Relaxed structures: amorphous Mo75Cu15Hf10

A learned potential made each cell by melting and quenching, and DFT then relaxed it at 0 K.

A cell of the glass, with its volume free (Cu14Hf10Mo73), relaxed in r2SCAN:
97
Lattice="11.5924 0 0 0 11.5924 0 0 0 11.5924" pbc="T T T"
Mo 1.352 10.563 0.068
Mo 7.399 3.374 0.246
Mo 0.007 5.73 0.434
Mo 1.804 3.252 0.528
Mo 10.479 2.751 0.597
Mo 4.416 3.659 0.646
Mo 11.171 8.608 0.646
Mo 5.993 1.148 0.802
Mo 2.456 7.971 0.773
Mo 9.059 6.794 0.922
Mo 3.966 10.738 1.19
Mo 10.147 11.316 1.248
Cu 4.574 6.353 1.539
Cu 2.239 5.584 1.729
Mo 6.983 10.441 1.667
Mo 1.13 0.904 1.784
Cu 8.439 1.663 1.869
Cu 6.895 7.715 1.902
Mo 3.7 1.728 2.191
Mo 9.338 4.528 2.273
Mo 6.714 5.024 2.316
Mo 9.202 9.011 2.486
Mo 1.933 9.522 2.544
Mo 0.336 4.004 2.59
Mo 4.709 8.827 2.589
Mo 6.27 2.655 2.941
Hf 0.006 7.185 2.946
Mo 3.841 4.403 3.301
Mo 10.557 2.005 3.41
Mo 11.436 10.704 3.401
Mo 5.564 11.545 3.488
Mo 2.973 7.151 3.664
Mo 8.45 6.773 3.822
Hf 8.804 0.034 3.932
Mo 1.705 2.194 4.03
Mo 5.661 6.787 4.122
Mo 2.8 11.349 4.182
Mo 6.987 9.303 4.263
Mo 8.555 3.414 4.589
Mo 1.526 5.222 4.554
Mo 4.257 1.907 4.821
Mo 10.342 5.355 4.921
Mo 9.986 8.98 4.923
Mo 3.98 9.224 5.025
Mo 5.701 4.089 5.138
Cu 1.241 9.233 5.093
Mo 6.788 1.354 5.44
Cu 0.344 7.206 5.749
Mo 11.543 0.107 5.841
Mo 11.355 3.25 5.752
Cu 3.823 5.763 5.764
Mo 7.649 5.675 5.989
Mo 2.551 3.551 6.186
Mo 7.762 8.22 6.415
Mo 5.426 10.873 6.371
Mo 9.396 1.653 6.495
Mo 8.505 10.655 6.536
Mo 5.346 7.71 6.61
Mo 2.381 1.086 6.74
Cu 9.849 6.916 7.094
Mo 2.598 10.21 7.072
Mo 4.886 2.345 7.29
Mo 7.351 3.242 7.28
Hf 2.603 7.597 7.45
Hf 11.182 9.19 7.505
Cu 5.566 5.167 7.556
Mo 9.585 4.447 7.652
Hf 0.594 5.412 7.768
Mo 0.12 2.289 8.041
Cu 3.292 5.121 8.08
Mo 7.119 0.612 8.237
Mo 10.108 0.12 8.449
Mo 4.195 0.237 8.64
Mo 5.651 9.377 8.586
Hf 7.54 6.948 8.939
Mo 1.341 11.362 8.933
Mo 8.253 9.736 8.972
Cu 4.742 6.962 9.195
Hf 2.614 2.845 9.34
Cu 7.092 4.428 9.423
Hf 9.019 2.477 9.535
Mo 10.362 7.068 9.841
Mo 5.772 2.099 9.89
Cu 4.821 4.58 9.869
Mo 1.018 8.215 9.86
Mo 3.257 9.576 9.993
Mo 11.553 4.103 10.08
Mo 10.6 10.118 10.31
Mo 0.144 1.286 10.573
Hf 2.571 5.886 10.611
Mo 5.868 11.012 10.569
Mo 9.096 5.005 10.813
Mo 8.468 0.342 11.073
Mo 3.232 0.829 11.124
Cu 6.407 5.86 11.396
Hf 5.373 8.386 11.42
Mo 8.359 9.141 11.46

A cell of the glass, with its volume free (Cu14Hf10Mo73), relaxed in r2SCAN:
97
Lattice="11.5941 0 0 0 11.5941 0 0 0 11.5941" pbc="T T T"
Mo 11.148 10.485 0.034
Mo 4.733 0.321 0.061
Cu 3.344 9.631 0.093
Mo 5.764 9.225 0.204
Mo 9.365 6.084 0.533
Cu 11.075 4.129 0.832
Mo 3.236 7.046 0.792
Mo 7.274 0.052 0.902
Hf 0.312 1.69 1.217
Mo 5.804 2.633 1.322
Hf 8.684 2.356 1.383
Hf 1.334 8.875 1.541
Mo 2.554 11.537 1.745
Mo 1.939 4.496 1.81
Mo 6.872 4.836 1.794
Mo 3.374 2.385 1.94
Mo 9.586 11.133 2.022
Mo 10.095 8.579 2.055
Mo 0.114 6.406 2.233
Mo 5.366 7.217 2.157
Mo 6.969 9.579 2.409
Mo 7.915 7.208 2.475
Mo 3.934 9.397 2.679
Mo 5.46 0.424 2.862
Mo 9.266 4.65 2.866
Mo 4.348 4.965 2.925
Mo 0.48 11.148 3.17
Mo 2.268 6.838 3.5
Mo 10.18 1.967 3.705
Mo 7.84 0.132 3.931
Mo 1.669 2.179 3.897
Mo 7.241 2.717 3.919
Mo 11.569 4.283 3.896
Mo 3.329 0.241 4.229
Mo 11.55 8.734 4.229
Mo 4.658 2.879 4.336
Cu 8.764 9.223 4.262
Mo 6.618 5.231 4.417
Mo 9.487 6.513 4.513
Cu 4.577 7.178 4.616
Cu 2.444 4.559 4.788
Mo 2.505 9.161 4.864
Cu 7.059 7.734 4.973
Hf 5.457 9.835 4.984
Mo 10.245 11.1 5.101
Mo 0.394 6.574 5.439
Mo 9.022 4.032 5.531
Mo 5.977 0.84 5.82
Mo 1.209 11.422 5.782
Mo 0.025 2.063 5.89
Mo 8.797 1.612 6.114
Mo 3.257 2.257 6.271
Cu 2.694 6.773 6.326
Mo 4.497 4.958 6.4
Hf 9.505 8.241 6.713
Cu 3.599 11.221 6.718
Mo 6.282 3.215 6.761
Cu 0.388 9.236 6.751
Mo 8.046 10.597 6.771
Mo 7.45 6.042 6.924
Mo 10.329 5.486 7.117
Mo 5.206 7.507 7.067
Hf 1.382 4.385 7.342
Mo 3.027 8.863 7.747
Mo 5.7 10.232 7.777
Hf 10.512 11.499 7.975
Mo 10.644 2.732 8.155
Hf 1.805 1.316 8.285
Mo 7.726 1.031 8.388
Mo 4.865 1.272 8.409
Mo 8.304 3.913 8.382
Hf 0.347 7.258 8.493
Mo 3.893 3.574 8.687
Mo 7.195 8.338 8.771
Mo 5.991 5.465 8.945
Mo 3.074 6.122 8.931
Cu 0.908 10.119 9.047
Cu 9.784 9.317 9.204
Mo 8.898 6.693 9.328
Mo 3.756 10.672 9.426
Mo 4.616 7.916 9.729
Mo 10.708 5.039 9.879
Mo 6.715 10.882 9.936
Cu 0.064 1.088 10.151
Mo 6.314 2.452 10.23
Mo 1.305 3.59 10.255
Cu 1.995 8.343 10.28
Mo 9.717 2.699 10.463
Mo 9.147 0.162 10.73
Mo 3.147 2.086 10.915
Mo 7.641 4.452 10.942
Cu 1.862 11.405 10.922
Mo 1.197 6 11.185
Mo 10.849 7.911 11.167
Mo 6.642 6.9 11.311
Hf 4.427 4.768 11.377
Mo 8.446 8.963 11.454

A cell of the glass, with its volume free (Cu16Hf10Mo77), relaxed in r2SCAN:
103
Lattice="11.7965 0 0 0 11.7965 0 0 0 11.7965" pbc="T T T"
Mo 4.572 9.76 0.116
Cu 10.218 1.597 0.159
Mo 11.49 9.346 0.512
Mo 10.294 4.516 0.612
Mo 0.406 11.782 0.743
Mo 3.102 2.979 0.907
Cu 4.707 7.174 1.011
Mo 7.806 1.373 1.076
Mo 0.51 2.637 1.32
Mo 2.04 7.757 1.329
Mo 7.147 10.636 1.374
Mo 1.063 5.149 1.469
Cu 6.99 8.031 1.532
Hf 5.008 0.484 1.716
Mo 6.722 5.49 1.657
Mo 5.787 3.205 1.815
Mo 2.42 10.409 1.774
Cu 11.244 7.118 1.944
Mo 9.307 9.067 2.136
Mo 9.86 11.461 2.101
Cu 9.022 6.381 2.429
Mo 2.557 1.043 2.645
Mo 8.372 3.775 2.618
Hf 3.684 5.212 2.631
Mo 4.941 9.454 2.618
Mo 10.314 2.077 2.944
Mo 0.24 9.45 3.053
Mo 10.827 4.691 3.239
Cu 5.444 7.006 3.496
Mo 7.434 1.112 3.606
Mo 0.494 0.312 3.672
Mo 1.446 3.412 3.664
Mo 2.968 8.253 3.678
Mo 7.552 10.185 3.824
Mo 1.146 6.471 3.912
Mo 4.265 2.614 3.961
Cu 7.697 7.594 4.027
Mo 6.357 4.274 4.26
Mo 5.018 0.036 4.431
Hf 10.26 7.834 4.652
Mo 2.752 10.608 4.707
Cu 8.778 5.328 4.776
Hf 9.966 11.343 4.885
Cu 3.672 6.371 5.116
Mo 5.56 9.314 5.209
Mo 8.786 2.628 5.309
Mo 11.495 2.419 5.431
Mo 2.453 1.431 5.539
Mo 0.737 9.286 5.49
Mo 11.457 5.25 5.708
Mo 2.233 4.321 5.905
Mo 6.108 2.13 6.07
Mo 6.279 6.883 6.064
Mo 4.933 4.683 6.355
Mo 8.172 9.114 6.365
Mo 7.347 11.588 6.365
Cu 1.709 6.855 6.511
Mo 0.603 0.064 6.606
Cu 7.447 4.473 6.737
Mo 4.198 11.358 6.861
Mo 8.788 6.659 6.968
Hf 3.726 8.32 7.033
Mo 3.898 2.525 7.328
Mo 10.074 4.076 7.301
Mo 10.325 10.099 7.363
Mo 10.083 1.077 7.456
Hf 11.276 7.336 7.716
Mo 7.944 2.194 7.868
Mo 0.889 2.514 7.894
Mo 1.318 9.817 7.972
Hf 6.147 9.437 8.245
Mo 1.061 4.97 8.407
Mo 3.628 5.617 8.353
Mo 6.147 6.421 8.514
Mo 2.3 0.481 8.808
Mo 5.315 0.884 8.831
Mo 5.931 3.632 8.873
Mo 8.349 11.007 8.942
Mo 8.661 8.044 9.058
Mo 1.978 7.648 9.229
Mo 8.199 4.897 9.313
Mo 3.771 10.248 9.414
Mo 11.211 0.019 9.722
Cu 10.535 5.712 9.658
Mo 10.865 9.187 9.728
Hf 10.454 2.993 9.786
Hf 3.08 3.242 9.817
Mo 4.401 7.659 10.169
Mo 8.131 1.546 10.258
Cu 0.984 1.797 10.694
Mo 1.753 9.797 10.808
Cu 0.739 4.205 10.889
Cu 7.161 9.062 10.923
Mo 6.293 11.459 10.861
Cu 6.839 6.706 11.014
Mo 5.497 2.178 11.21
Mo 5.096 4.868 11.209
Mo 0.374 6.872 11.179
Mo 3.312 0.571 11.303
Mo 2.775 5.824 11.291
Mo 9.292 10.921 11.39
Mo 7.798 3.883 11.573
Hf 9.309 7.165 11.669

A cell of the glass, with its volume free (Cu14Hf10Mo73), relaxed in r2SCAN:
97
Lattice="11.5833 0 0 0 11.5833 0 0 0 11.5833" pbc="T T T"
Mo 4.524 2.521 0.253
Hf 5.415 5.512 0.267
Mo 2.286 7.323 0.329
Mo 1.502 11.311 0.269
Mo 4.794 8.643 0.418
Mo 9.399 8.222 0.494
Mo 4.32 11.484 0.488
Mo 10.137 11.234 0.758
Mo 11.539 6.44 0.937
Mo 7.214 10.213 1.13
Hf 8.673 5.244 1.367
Cu 6.744 3.239 1.496
Hf 11.477 1.977 1.565
Mo 0.232 9.052 1.664
Mo 6.983 7.599 1.938
Mo 2.654 9.467 2.014
Mo 8.451 1.342 2.081
Hf 1.922 4.269 2.083
Cu 5.753 1.013 2.265
Cu 4.379 3.989 2.284
Mo 4.193 6.895 2.352
Mo 2.994 0.989 2.517
Mo 9.951 7.562 2.921
Cu 6.313 5.229 2.992
Hf 5.183 9.932 2.99
Mo 10.741 4.653 3.098
Mo 0.676 11.347 3.078
Mo 1.413 6.879 3.242
Mo 9.794 10.419 3.263
Cu 8.203 3.523 3.562
Mo 7.882 8.847 4.023
Mo 7.24 11.558 4.019
Mo 5.669 2.881 4.066
Cu 8.379 5.986 4.09
Mo 9.874 1.342 4.208
Mo 0.658 2.185 4.162
Cu 5.959 7.17 4.424
Mo 3.903 5.418 4.549
Mo 0.605 8.899 4.537
Mo 3.528 8.047 4.661
Mo 2.926 10.386 4.669
Mo 3.173 2.962 4.76
Mo 1.04 4.7 4.855
Mo 4.908 0.67 4.955
Mo 10.774 6.541 5.197
Cu 7.624 2.144 5.632
Mo 2.19 0.692 5.816
Hf 9.776 3.832 5.753
Mo 6.851 4.914 5.79
Mo 9.587 8.795 5.837
Mo 11.439 11.102 5.775
Hf 5.795 9.516 6.031
Mo 8.627 11.205 6.049
Mo 1.932 6.963 6.231
Mo 7.574 7.296 6.541
Mo 5.257 3.269 6.706
Mo 0.744 2.568 6.787
Mo 4.899 6.289 6.861
Mo 2.842 4.578 7.029
Mo 10.001 1.434 7.248
Mo 6.245 0.639 7.365
Mo 0.251 5.294 7.423
Mo 1.636 9.654 7.492
Mo 3.904 11.052 7.529
Mo 11.235 8.032 7.621
Mo 9.245 5.814 7.711
Cu 3.836 8.431 7.702
Mo 3.331 2.029 7.877
Cu 7.704 9.902 7.97
Hf 7.709 3.274 8.16
Mo 10.351 10.54 8.188
Cu 6.113 8.155 8.45
Mo 1.064 0.289 8.603
Mo 6.582 5.701 8.828
Mo 10.305 3.373 8.922
Mo 2.026 6.924 8.996
Mo 9.002 7.976 9.076
Mo 8.256 0.779 9.18
Mo 1.305 3.65 9.175
Mo 4.362 4.324 9.302
Mo 5.329 1.647 9.507
Hf 5.718 10.352 9.826
Cu 3.259 0.283 9.867
Mo 11.311 6.173 9.912
Cu 4.456 7.061 9.873
Mo 2.887 9.389 10.069
Mo 10.934 1.063 10.305
Mo 8.758 5.455 10.252
Hf 0.105 9.153 10.34
Mo 8.744 10.248 10.462
Cu 6.762 3.614 10.632
Mo 7.061 7.737 10.911
Mo 2.445 5.005 10.992
Mo 2.13 2.18 11.161
Mo 9.106 2.675 11.372
Mo 7.004 0.982 11.518
Mo 11.334 4.027 11.511

A cell of the glass, with its volume free (Cu16Hf10Mo77), relaxed in r2SCAN:
103
Lattice="11.8007 0 0 0 11.8007 0 0 0 11.8007" pbc="T T T"
Mo 2.909 4.586 0.036
Mo 1.233 10.466 0.222
Mo 8.073 7.435 0.411
Mo 10.79 8.412 0.58
Mo 1.967 1.642 0.799
Mo 7.757 4.894 0.75
Cu 0.688 6.135 0.781
Mo 4.464 1.911 0.921
Mo 6.925 2.326 1.115
Cu 9.418 2.77 1.23
Mo 0.303 3.578 1.151
Cu 3.254 6.696 1.354
Cu 3.497 11.203 1.436
Mo 11.458 0.911 1.548
Mo 5.689 8.239 1.472
Mo 5.405 5.01 1.701
Mo 9.076 0.203 1.863
Hf 10.095 5.979 1.99
Hf 1.573 8.538 2.054
Hf 6.373 11.381 2.311
Mo 3.187 3.792 2.393
Mo 8.655 8.949 2.453
Mo 11.123 10.28 2.686
Mo 7.162 6.682 3.231
Mo 10.498 3.43 3.4
Mo 7.879 4.133 3.388
Hf 1.147 5.694 3.411
Mo 1.533 11.405 3.39
Mo 5.565 2.446 3.477
Mo 1.059 2.495 3.466
Mo 3.889 9.907 3.539
Mo 3.523 0.992 3.567
Mo 4.052 7.109 3.702
Mo 8.107 1.565 3.81
Mo 10.828 8.104 3.945
Mo 6.228 9.015 4.021
Mo 5.298 4.952 4.343
Mo 10.721 1.085 4.388
Mo 8.653 10.536 4.426
Cu 10.086 5.661 4.705
Mo 1.695 8.697 4.727
Mo 2.943 3.864 4.849
Mo 5.945 11.774 4.95
Mo 8.549 8.02 5.3
Mo 11.584 10.722 5.326
Mo 7.737 5.394 5.779
Cu 0.372 6.607 5.782
Mo 1.584 1.345 5.865
Cu 5.941 7.109 5.851
Cu 4.13 8.54 5.859
Mo 4.306 2.028 6.032
Mo 6.809 2.734 5.967
Mo 9.274 3.284 6.035
Hf 0.17 3.941 6.026
Mo 2.876 6.176 6.018
Hf 3.251 10.908 6.256
Mo 8.46 0.295 6.391
Cu 11.511 8.612 6.745
Hf 6.539 9.598 6.779
Mo 5.05 4.851 6.869
Mo 10.693 1.375 7.211
Mo 9.364 9.704 7.205
Mo 5.831 0.523 7.485
Mo 2.751 3.653 7.498
Hf 10.033 6.44 7.481
Mo 2.037 8.216 7.487
Mo 0.552 11.183 7.7
Cu 7.594 7.385 7.813
Mo 7.808 4.35 8.184
Mo 0.952 5.912 8.32
Mo 3.167 0.893 8.375
Mo 0.771 2.432 8.415
Mo 8.143 1.727 8.515
Mo 5.381 3.083 8.545
Mo 4.311 7.952 8.494
Mo 10.322 4.035 8.798
Cu 5.987 6.028 8.94
Mo 7.465 10.854 9.096
Cu 10.017 11.469 9.092
Mo 4.898 10.441 9.215
Mo 3.473 5.441 9.257
Mo 11.629 9.173 9.414
Mo 2.369 10.024 9.357
Mo 9.185 8.677 9.679
Cu 6.541 8.416 10.047
Mo 8.262 5.974 10.088
Mo 0.845 0.32 10.155
Mo 3.113 2.647 10.233
Mo 5.675 1.321 10.255
Mo 0.75 4.457 10.4
Mo 10.857 6.632 10.437
Hf 10.52 1.949 10.616
Cu 8.082 3.248 10.589
Hf 1.857 7.467 10.692
Cu 3.365 0.097 10.914
Mo 5.567 4.12 10.951
Mo 8.051 0.658 11.148
Mo 4.927 6.663 11.177
Cu 10.078 4.458 11.445
Mo 3.828 9.13 11.472
Mo 10.514 10.771 11.543
Mo 5.644 10.935 11.616
Mo 8.046 9.932 11.792
